Relaxed point defects in GeCuAsTe (Pca21)

Each is one defect in a periodic cell, named by the atoms that it adds and removes. Nearby atoms may have rearranged, and its site needn't be the most stable one. Unless it was free, the lattice is the bulk crystal's, which may come from another functional.

One Te vacancy (As12Cu12Ge12Te11), relaxed in r2SCAN+rVV10:
47
Lattice="-6.9859 0 6.6954 0 -8.1933 6.6954 6.9859 0 13.3908" pbc="T T T"
Ge -0.596 -0.925 3.351
As -0.552 -1.024 5.881
Te -0.538 -5.129 5.966
Cu 0.597 -2.95 6.406
Ge -2.861 -0.901 6.754
As 0.654 -7.169 9.191
Te -2.981 -5.091 9.231
Te -6.427 -3.088 9.233
As -2.769 -1.129 9.235
As 4.069 -1.02 9.17
Ge -0.286 -1.326 9.816
Ge -4.09 -7.311 10.035
Cu 3.306 -2.959 10.135
Cu -4.04 -2.902 10.091
Cu -0.72 -5.611 10.156
As -0.514 -1.079 12.421
As -4.005 -7.102 12.543
As 2.986 -7.078 12.55
Te -0.455 -5.082 12.559
Te -3.956 -3.044 12.635
Te 2.954 -3.047 12.582
Cu -2.857 -5.243 13.348
Ge -6.315 -7.313 13.383
Ge 0.684 -7.256 13.427
Cu 4.096 -5.203 13.391
Cu 0.549 -2.88 13.417
Ge -2.775 -0.855 13.357
Ge 4.136 -0.868 13.361
As 0.492 -7.177 15.913
Te -3.005 -5.157 15.869
Te 4.071 -5.114 15.924
Te 0.541 -3.081 15.925
As 4.077 -1.1 15.874
Ge 2.826 -7.24 16.698
Cu -0.588 -5.253 16.706
Cu 2.949 -2.957 16.72
Ge -0.593 -0.893 16.724
Ge -4.018 -7.373 16.753
Cu 6.464 -5.233 16.804
As 2.935 -7.079 19.219
Te -0.493 -5.121 19.24
Te 2.988 -3.042 19.25
As -0.528 -1.1 19.232
Ge 0.623 -7.314 20.05
Cu 4.015 -5.218 20.098
Cu 0.584 -2.962 20.095
As 0.58 -7.085 22.581
